Relaxed structures from a DFT study of the reaction N-Hf(NH2)(NEtMe)2* + NH3 → N-Hf(NH2)2(NEtMe)* + HNEtMe (co-reactant's ligand exchange; following N-H* + Hf(NEtMe)4 → N-Hf(NEtMe)3* + HNEtMe and then N-Hf(NEtMe)3* + NH3 → N-Hf(NH2)(NEtMe)2* + HNEtMe; the grafted Hf is bonded to one NH and one NH2 of the surface) on β-Si3N4(0001) with 6.0 NH2 and 6.0 NH per nm²

They can include metastable forms and reference structures, such as a clean host or a free molecule. Learned potentials proposed many of the starting structures, and made any amorphous part.

A slab (C3H56HfN72Si45), relaxed in r2SCAN+rVV10 with the first 60 atoms held:
177
Lattice="13.1581 0 0 -6.5791 11.3953 0 0 0 27.5" pbc="T T F"
H 10.907 0.976 6
H 6.859 1.361 6
H 1.971 1.461 6
H 4.328 4.775 6
H 0.28 5.159 6
H 8.55 5.26 6
H -2.251 8.573 6
H 6.859 8.958 6
H 1.971 9.058 6
H 4.546 1.866 6.36
H -0.657 2.727 6.36
H 9.268 3.005 6.359
H -2.033 5.664 6.36
H 5.922 6.525 6.36
H 2.69 6.803 6.359
H 4.546 9.463 6.36
H -0.657 10.323 6.36
H -3.89 10.602 6.359
N 8.772 0 7.197
Si 10.487 0.212 7.197
Si 7.731 1.378 7.197
Si 1.52 2.207 7.197
N -0.203 2.392 7.197
N 4.609 2.426 7.197
N 8.752 2.779 7.197
N 2.193 3.798 7.197
Si 3.908 4.011 7.197
Si 1.152 5.177 7.197
Si 8.099 6.006 7.197
N -1.97 6.225 7.197
N 6.376 6.19 7.197
N 2.173 6.577 7.197
N -4.386 7.597 7.197
Si -2.672 7.809 7.197
Si 7.731 8.975 7.197
Si 1.52 9.804 7.197
N -0.203 9.989 7.197
N 4.609 10.023 7.197
N -4.406 10.375 7.197
N 4.386 0 8.649
N 10.985 1.02 8.649
N 1.97 1.372 8.649
N 6.782 1.406 8.649
Si 5.059 1.591 8.649
Si -1.152 2.42 8.649
Si 9.251 3.586 8.649
N -2.193 3.798 8.649
N 4.406 4.818 8.649
N 0.203 5.205 8.649
N 8.549 5.171 8.649
Si -1.52 5.39 8.649
Si 5.427 6.218 8.649
Si 2.672 7.384 8.649
N 4.386 7.597 8.649
N -2.173 8.617 8.649
N 1.97 8.969 8.649
N 6.782 9.003 8.649
Si 5.059 9.188 8.649
Si -1.152 10.017 8.649
Si -3.908 11.183 8.649
Si 10.487 0.199 10.09
Si 7.733 1.387 10.102
Si 1.506 2.207 10.103
N -0.22 2.393 10.096
N 4.615 2.412 10.093
N 8.76 2.788 10.098
N 2.191 3.798 10.129
Si 3.911 3.998 10.101
Si 1.16 5.191 10.104
Si 8.086 6.009 10.1
N -1.961 6.214 10.094
N 6.359 6.187 10.096
N 2.179 6.595 10.1
N -4.385 7.597 10.125
Si -2.665 7.799 10.102
Si 7.741 8.986 10.101
Si 1.503 9.801 10.109
N -0.221 9.987 10.097
N 4.62 10.013 10.091
N -4.4 10.39 10.095
N 2.191 11.394 10.136
N 10.975 1.02 11.539
Si 5.083 9.178 11.544
N 1.941 1.374 11.56
N 6.789 1.405 11.551
Si 5.067 1.582 11.554
Si -1.163 2.417 11.555
Si 9.25 3.607 11.55
N -2.191 3.806 11.648
N 4.399 4.803 11.555
N 0.216 5.217 11.558
N 8.542 5.182 11.554
Si -1.501 5.392 11.554
Si 5.41 6.203 11.555
Si 2.661 7.408 11.567
N -2.17 8.598 11.557
N 1.957 8.985 11.566
N 6.798 9.004 11.553
Si -1.162 10.003 11.564
Si -3.92 11.196 11.562
N 4.385 7.598 11.654
N -2.2 11.39 11.654
N 4.533 2.452 12.923
N 8.738 2.729 12.923
N 6.417 6.197 12.937
N -2.01 6.256 12.938
N -0.158 10.003 12.946
N 4.589 10.067 12.915
N -4.424 10.321 12.943
Si 10.465 0.22 12.969
Si 7.691 1.379 13.033
Si 1.522 2.206 13.025
N -0.18 2.399 12.952
Si 3.878 4.027 13.016
Si 1.135 5.172 13.027
Si 8.112 6.01 13.012
N 2.158 6.539 12.951
Si -2.68 7.827 13.023
Si 7.712 8.952 13.029
Si 1.535 9.787 13.059
N 8.765 0.02 13.214
N 2.173 3.799 13.182
N -4.382 7.591 13.175
H 4.119 1.818 13.606
H -0.509 3.077 13.639
H -2.351 5.616 13.649
H 6.085 6.885 13.614
H 4.217 9.43 13.618
H -3.67 10.283 13.629
H -0.502 10.661 13.646
H 2.898 6.511 13.651
H 9.134 3.109 13.772
N 6.69 1.337 14.419
N 2.088 1.379 14.431
N 4.318 4.925 14.424
N 0.132 5.093 14.44
N -2.253 8.722 14.432
N 6.741 8.815 14.437
H 5.971 2.044 14.474
N 8.613 5.163 14.455
N 2.129 9.182 14.527
H 1.795 0.424 14.577
N 10.942 0.818 14.554
H 5.293 5.146 14.559
H -0.464 5.892 14.608
H -1.284 8.935 14.613
H 11.951 0.802 14.672
H 6.011 9.444 14.744
H 10.642 1.764 14.76
H 8.001 4.414 14.757
H 1.983 8.208 14.755
H 8.766 5.792 15.234
H 7.199 8.395 15.233
H 7.246 1.282 15.279
H 2.065 1.915 15.287
H 3.886 4.61 15.282
H 0.654 4.867 15.277
H -2.749 8.488 15.279
Hf 2.869 10.648 15.871
H 9.23 2.056 16.406
H 0.534 8.496 16.398
N 8.805 1.147 16.545
N 4.721 10.066 16.551
H -0.73 10.607 16.605
H 5.522 10.673 16.662
H 4.841 9.267 17.16
C 0.573 9.041 17.345
H 8.202 1.223 17.355
N 1.821 9.784 17.406
H -1.582 9.307 17.457
C -0.675 9.918 17.452
H 0.556 8.289 18.15
H -0.673 10.508 18.37
C 2.16 10.151 18.768
H 3.131 10.648 18.797
H 1.431 10.839 19.225
H 2.214 9.262 19.417

A slab (C3H56HfN72Si45), relaxed in r2SCAN+rVV10 with the first 60 atoms held:
177
Lattice="13.1581 0 0 -6.5791 11.3953 0 0 0 27.5" pbc="T T F"
H 10.907 0.976 6
H 6.859 1.361 6
H 1.971 1.461 6
H 4.328 4.775 6
H 0.28 5.159 6
H 8.55 5.26 6
H -2.251 8.573 6
H 6.859 8.958 6
H 1.971 9.058 6
H 4.546 1.866 6.36
H -0.657 2.727 6.36
H 9.268 3.005 6.359
H -2.033 5.664 6.36
H 5.922 6.525 6.36
H 2.69 6.803 6.359
H 4.546 9.463 6.36
H -0.657 10.323 6.36
H -3.89 10.602 6.359
N 8.772 0 7.197
Si 10.487 0.212 7.197
Si 7.731 1.378 7.197
Si 1.52 2.207 7.197
N -0.203 2.392 7.197
N 4.609 2.426 7.197
N 8.752 2.779 7.197
N 2.193 3.798 7.197
Si 3.908 4.011 7.197
Si 1.152 5.177 7.197
Si 8.099 6.006 7.197
N -1.97 6.225 7.197
N 6.376 6.19 7.197
N 2.173 6.577 7.197
N -4.386 7.597 7.197
Si -2.672 7.809 7.197
Si 7.731 8.975 7.197
Si 1.52 9.804 7.197
N -0.203 9.989 7.197
N 4.609 10.023 7.197
N -4.406 10.375 7.197
N 4.386 0 8.649
N 10.985 1.02 8.649
N 1.97 1.372 8.649
N 6.782 1.406 8.649
Si 5.059 1.591 8.649
Si -1.152 2.42 8.649
Si 9.251 3.586 8.649
N -2.193 3.798 8.649
N 4.406 4.818 8.649
N 0.203 5.205 8.649
N 8.549 5.171 8.649
Si -1.52 5.39 8.649
Si 5.427 6.218 8.649
Si 2.672 7.384 8.649
N 4.386 7.597 8.649
N -2.173 8.617 8.649
N 1.97 8.969 8.649
N 6.782 9.003 8.649
Si 5.059 9.188 8.649
Si -1.152 10.017 8.649
Si -3.908 11.183 8.649
Si 10.487 0.199 10.092
Si 7.735 1.387 10.101
Si 1.505 2.207 10.104
N -0.22 2.393 10.097
N 4.611 2.411 10.091
N 8.761 2.789 10.098
N 2.19 3.798 10.129
Si 3.91 3.997 10.1
Si 1.159 5.191 10.104
Si 8.085 6.01 10.1
N -1.961 6.213 10.095
N 6.359 6.186 10.096
N 2.178 6.596 10.1
N -4.385 7.598 10.125
Si -2.664 7.799 10.103
Si 7.741 8.987 10.099
Si 1.504 9.801 10.11
N -0.221 9.985 10.098
N 4.619 10.012 10.09
N -4.399 10.39 10.095
N 2.191 11.394 10.127
N 10.98 1.013 11.544
N 6.787 1.413 11.546
Si 9.25 3.608 11.55
Si 5.082 9.173 11.54
N 1.942 1.375 11.56
Si 5.068 1.583 11.552
Si -1.164 2.413 11.558
N -2.191 3.804 11.649
N 4.4 4.799 11.555
N 0.216 5.217 11.558
N 8.542 5.184 11.555
Si -1.501 5.39 11.555
Si 5.408 6.199 11.555
Si 2.658 7.408 11.568
N -2.171 8.597 11.559
N 1.955 8.984 11.57
N 6.798 9.006 11.551
Si -1.16 10.001 11.566
Si -3.916 11.198 11.559
N 4.383 7.593 11.652
N -2.196 11.39 11.652
N 4.538 2.449 12.924
N 8.734 2.737 12.924
N 6.416 6.202 12.937
N -2.015 6.255 12.938
N 4.579 10.051 12.912
N -4.416 10.322 12.939
Si 10.456 0.205 12.97
Si 7.694 1.381 13.023
Si 1.521 2.203 13.027
N -0.182 2.394 12.957
Si 3.879 4.021 13.016
Si 1.136 5.17 13.028
Si 8.111 6.011 13.013
N 2.155 6.542 12.954
Si -2.682 7.827 13.024
Si 7.717 8.958 13.022
N -0.16 9.997 12.953
Si 1.537 9.8 13.062
N 8.758 0.026 13.16
N 2.173 3.797 13.181
N 8.772 7.594 13.181
H 4.133 1.815 13.611
H -0.514 3.068 13.646
H -2.356 5.615 13.65
H 6.082 6.885 13.617
H 4.181 9.411 13.597
H -3.665 10.285 13.628
H -0.502 10.664 13.645
H 2.893 6.516 13.655
H 9.166 3.088 13.768
N 6.704 1.325 14.418
N 2.088 1.377 14.434
N 4.316 4.916 14.422
N 0.133 5.094 14.44
N -2.252 8.72 14.436
N 6.736 8.853 14.431
H 5.996 2.038 14.509
N 8.611 5.166 14.457
N 2.135 9.202 14.541
H 1.784 0.426 14.582
N 10.934 0.752 14.571
H 5.287 5.145 14.572
H -0.466 5.891 14.605
H -1.278 8.932 14.598
H 11.944 0.748 14.684
H 8.011 4.4 14.737
H 6.041 9.54 14.688
H 10.621 1.683 14.823
H 1.944 8.235 14.776
H 8.723 5.795 15.243
H 7.24 1.194 15.277
H 2.054 1.915 15.289
H 3.855 4.648 15.278
H 0.652 4.864 15.278
H -2.728 8.454 15.285
H 7.209 8.499 15.25
H 4.586 7.533 15.55
Hf 2.915 10.537 15.992
H 9.173 1.971 16.353
N 8.852 1.042 16.593
C 4.405 7.517 16.626
H 3.329 7.558 16.801
N 4.72 9.981 16.807
H 6.641 10.879 16.91
H 4.781 6.568 17.017
H 11.85 0.605 17.067
H 6.198 8.553 17.193
C 5.107 8.676 17.31
C 5.622 10.997 17.318
H 8.253 1.124 17.403
H 0.865 9.32 17.36
N 1.818 9.643 17.465
H 4.927 8.625 18.399
H 2.062 9.606 18.446
H 5.707 10.949 18.414

A slab (C3H56HfN72Si45), relaxed in r2SCAN+rVV10 with the first 60 atoms held:
177
Lattice="13.1581 0 0 -6.5791 11.3953 0 0 0 27.5" pbc="T T F"
H 10.907 0.976 6
H 6.859 1.361 6
H 1.971 1.461 6
H 4.328 4.775 6
H 0.28 5.159 6
H 8.55 5.26 6
H -2.251 8.573 6
H 6.859 8.958 6
H 1.971 9.058 6
H 4.546 1.866 6.36
H -0.657 2.727 6.36
H 9.268 3.005 6.359
H -2.033 5.664 6.36
H 5.922 6.525 6.36
H 2.69 6.803 6.359
H 4.546 9.463 6.36
H -0.657 10.323 6.36
H -3.89 10.602 6.359
N 8.772 0 7.197
Si 10.487 0.212 7.197
Si 7.731 1.378 7.197
Si 1.52 2.207 7.197
N -0.203 2.392 7.197
N 4.609 2.426 7.197
N 8.752 2.779 7.197
N 2.193 3.798 7.197
Si 3.908 4.011 7.197
Si 1.152 5.177 7.197
Si 8.099 6.006 7.197
N -1.97 6.225 7.197
N 6.376 6.19 7.197
N 2.173 6.577 7.197
N -4.386 7.597 7.197
Si -2.672 7.809 7.197
Si 7.731 8.975 7.197
Si 1.52 9.804 7.197
N -0.203 9.989 7.197
N 4.609 10.023 7.197
N -4.406 10.375 7.197
N 4.386 0 8.649
N 10.985 1.02 8.649
N 1.97 1.372 8.649
N 6.782 1.406 8.649
Si 5.059 1.591 8.649
Si -1.152 2.42 8.649
Si 9.251 3.586 8.649
N -2.193 3.798 8.649
N 4.406 4.818 8.649
N 0.203 5.205 8.649
N 8.549 5.171 8.649
Si -1.52 5.39 8.649
Si 5.427 6.218 8.649
Si 2.672 7.384 8.649
N 4.386 7.597 8.649
N -2.173 8.617 8.649
N 1.97 8.969 8.649
N 6.782 9.003 8.649
Si 5.059 9.188 8.649
Si -1.152 10.017 8.649
Si -3.908 11.183 8.649
Si 10.487 0.199 10.091
Si 7.733 1.387 10.102
Si 1.506 2.207 10.104
N -0.22 2.393 10.096
N 4.614 2.412 10.092
N 8.761 2.788 10.098
N 2.191 3.798 10.129
Si 3.911 3.997 10.101
Si 1.16 5.191 10.104
Si 8.086 6.009 10.101
N -1.962 6.214 10.094
N 6.359 6.186 10.096
N 2.18 6.595 10.1
N -4.385 7.597 10.125
Si -2.665 7.799 10.102
Si 7.741 8.986 10.101
Si 1.503 9.801 10.109
N -0.221 9.987 10.098
N 4.62 10.014 10.091
N -4.401 10.39 10.095
N 2.191 11.394 10.135
N 10.976 1.019 11.539
Si 5.083 9.178 11.544
N 1.94 1.374 11.561
N 6.788 1.406 11.55
Si 5.067 1.582 11.554
Si -1.164 2.417 11.556
Si 9.25 3.606 11.55
N -2.191 3.806 11.647
N 4.4 4.803 11.555
N 0.217 5.218 11.557
N 8.543 5.182 11.554
Si -1.501 5.392 11.554
Si 5.41 6.202 11.555
Si 2.662 7.409 11.566
N -2.17 8.598 11.557
N 1.956 8.984 11.566
N 6.798 9.005 11.553
Si -1.162 10.003 11.564
Si -3.92 11.196 11.562
N 4.385 7.597 11.653
N -2.2 11.39 11.654
N 4.532 2.452 12.922
N 8.739 2.729 12.923
N 6.418 6.197 12.937
N -2.01 6.256 12.937
N -0.158 10.002 12.947
N 4.586 10.065 12.915
N -4.422 10.32 12.943
Si 10.463 0.218 12.969
Si 7.691 1.38 13.032
Si 1.521 2.206 13.026
N -0.181 2.4 12.954
Si 3.878 4.027 13.016
Si 1.136 5.173 13.027
Si 8.112 6.009 13.012
N 2.16 6.54 12.951
Si -2.68 7.827 13.024
Si 7.713 8.951 13.028
Si 1.535 9.787 13.06
N 8.763 0.02 13.21
N 2.172 3.8 13.182
N -4.382 7.591 13.176
H 4.118 1.818 13.605
H -0.511 3.078 13.64
H 2.902 6.509 13.649
H 6.086 6.884 13.615
H 4.203 9.428 13.612
H -3.668 10.28 13.627
H -0.502 10.661 13.646
H -2.342 5.617 13.652
H 9.133 3.109 13.772
N 6.688 1.336 14.417
N 2.088 1.378 14.431
N 4.317 4.925 14.424
N 0.134 5.099 14.44
N -2.253 8.722 14.433
N 6.739 8.817 14.435
H 5.969 2.042 14.471
N 8.613 5.162 14.456
N 2.133 9.181 14.526
H 1.798 0.421 14.572
N 10.938 0.81 14.557
H 5.292 5.144 14.56
H -0.46 5.899 14.61
H -1.282 8.933 14.613
H 11.947 0.809 14.673
H 1.995 8.204 14.747
H 6.003 9.443 14.728
H 10.621 1.749 14.772
H 8 4.414 14.757
H 8.764 5.791 15.234
H 7.195 8.411 15.239
H 7.24 1.277 15.278
H 2.062 1.91 15.289
H 3.883 4.612 15.281
H 0.655 4.866 15.276
H -2.746 8.483 15.28
Hf 2.872 10.637 15.884
H 9.222 2.044 16.422
H 0.57 8.454 16.403
N 8.797 1.133 16.551
N 4.723 10.068 16.572
H -0.739 10.539 16.646
H 5.541 10.659 16.631
H 4.85 9.285 17.199
H 8.192 1.201 17.36
C 0.602 8.99 17.355
N 1.832 9.762 17.417
H -1.558 9.202 17.475
C -0.666 9.835 17.48
H 0.608 8.229 18.153
H -0.677 10.408 18.409
C 2.164 10.132 18.78
H 3.118 10.662 18.81
H 1.413 10.793 19.241
H 2.249 9.243 19.425

A slab (C3H56HfN72Si45), relaxed in r2SCAN+rVV10 with the first 60 atoms held:
177
Lattice="13.1581 0 0 -6.5791 11.3953 0 0 0 27.5" pbc="T T F"
H 10.907 0.976 6
H 6.859 1.361 6
H 1.971 1.461 6
H 4.328 4.775 6
H 0.28 5.159 6
H 8.55 5.26 6
H -2.251 8.573 6
H 6.859 8.958 6
H 1.971 9.058 6
H 4.546 1.866 6.36
H -0.657 2.727 6.36
H 9.268 3.005 6.359
H -2.033 5.664 6.36
H 5.922 6.525 6.36
H 2.69 6.803 6.359
H 4.546 9.463 6.36
H -0.657 10.323 6.36
H -3.89 10.602 6.359
N 8.772 0 7.197
Si 10.487 0.212 7.197
Si 7.731 1.378 7.197
Si 1.52 2.207 7.197
N -0.203 2.392 7.197
N 4.609 2.426 7.197
N 8.752 2.779 7.197
N 2.193 3.798 7.197
Si 3.908 4.011 7.197
Si 1.152 5.177 7.197
Si 8.099 6.006 7.197
N -1.97 6.225 7.197
N 6.376 6.19 7.197
N 2.173 6.577 7.197
N -4.386 7.597 7.197
Si -2.672 7.809 7.197
Si 7.731 8.975 7.197
Si 1.52 9.804 7.197
N -0.203 9.989 7.197
N 4.609 10.023 7.197
N -4.406 10.375 7.197
N 4.386 0 8.649
N 10.985 1.02 8.649
N 1.97 1.372 8.649
N 6.782 1.406 8.649
Si 5.059 1.591 8.649
Si -1.152 2.42 8.649
Si 9.251 3.586 8.649
N -2.193 3.798 8.649
N 4.406 4.818 8.649
N 0.203 5.205 8.649
N 8.549 5.171 8.649
Si -1.52 5.39 8.649
Si 5.427 6.218 8.649
Si 2.672 7.384 8.649
N 4.386 7.597 8.649
N -2.173 8.617 8.649
N 1.97 8.969 8.649
N 6.782 9.003 8.649
Si 5.059 9.188 8.649
Si -1.152 10.017 8.649
Si -3.908 11.183 8.649
N 8.773 0 10.123
Si 10.493 0.2 10.103
Si 7.739 1.389 10.101
Si 1.504 2.209 10.101
N -0.221 2.392 10.096
N 4.618 2.413 10.094
N 8.758 2.794 10.096
N 2.193 3.799 10.131
Si 3.914 3.998 10.101
Si 1.159 5.189 10.102
Si 8.085 6.005 10.103
N -1.962 6.212 10.096
N 6.36 6.189 10.096
N 2.182 6.591 10.095
N 8.769 7.596 10.129
Si -2.669 7.797 10.102
Si 7.736 8.987 10.102
Si 1.511 9.805 10.103
N -0.217 9.989 10.096
N 4.618 10.009 10.096
N -4.401 10.389 10.094
Si -1.171 10.006 11.546
N 4.381 0.001 11.643
N 10.987 0.999 11.558
N 1.949 1.378 11.555
N 6.797 1.412 11.553
Si 5.08 1.584 11.554
Si -1.167 2.404 11.559
Si 9.243 3.601 11.559
N 4.412 4.8 11.557
N 0.216 5.218 11.557
N 8.533 5.179 11.559
Si -1.504 5.382 11.555
Si 5.417 6.206 11.558
Si 2.668 7.404 11.555
N -2.183 8.603 11.557
N 1.962 8.979 11.555
N 6.796 9.018 11.558
Si 5.074 9.184 11.558
Si -3.915 11.203 11.551
N 10.963 3.797 11.652
N 4.388 7.596 11.654
N -0.159 2.414 12.938
N 4.553 2.446 12.932
N 8.741 2.731 12.941
N 6.424 6.221 12.941
N -2.009 6.252 12.938
N 2.182 6.516 12.936
N -0.16 9.996 12.916
N 4.562 10.05 12.94
N -4.405 10.327 12.936
Si 10.473 0.23 13.03
Si 7.726 1.36 13.025
Si 1.533 2.207 13.019
Si 3.895 4.019 13.014
Si 1.142 5.157 13.02
Si 8.12 6.01 13.024
Si -2.679 7.82 13.02
Si 7.723 8.966 13.02
Si 1.533 9.799 13.031
N 2.192 3.796 13.185
N -4.385 7.605 13.188
N 2.187 11.388 13.168
H 4.145 1.818 13.622
H 9.489 2.69 13.632
H -0.513 3.067 13.636
H -2.417 5.621 13.627
H 2.95 6.448 13.604
H 6.082 6.896 13.623
H 4.197 9.416 13.646
H -3.669 10.334 13.637
H -0.68 10.2 13.757
N 10.897 1.119 14.437
N 2.093 1.376 14.433
N 4.344 4.915 14.424
N 0.151 5.095 14.434
N 8.683 5.185 14.433
H 1.714 7.977 14.354
N 6.734 8.905 14.435
N 6.848 1.488 14.513
H 6.205 2.273 14.506
H 5.326 5.12 14.547
N -2.203 8.677 14.462
N 1.948 8.966 14.472
H 1.732 0.445 14.588
H 11.871 1.313 14.613
H 8.382 4.233 14.586
H -0.512 5.843 14.58
H 6.079 9.655 14.604
H 6.31 0.677 14.792
H -1.244 8.563 14.767
H -2.813 8.467 15.243
H 10.388 0.857 15.277
H 2.034 1.931 15.276
H 3.93 4.577 15.281
H 0.65 4.875 15.284
H 8.652 5.726 15.285
H 7.227 8.653 15.28
H 4.105 7.116 15.852
H 8.221 0.835 16.051
Hf 2.144 9.586 16.405
H 5.567 7.664 16.648
N 8.723 0.202 16.678
C 4.492 7.502 16.796
N 3.791 8.706 17.176
H 9.005 0.722 17.499
N 0.576 8.804 17.465
H 5.504 10.832 17.506
H 4.38 6.715 17.561
H -0.231 9.326 17.778
H 0.525 7.879 17.867
H 6.388 9.365 17.947
C 5.595 10.047 18.26
C 4.266 9.313 18.409
H 3.507 10.028 18.765
H 4.343 8.55 19.2
H 5.903 10.502 19.204
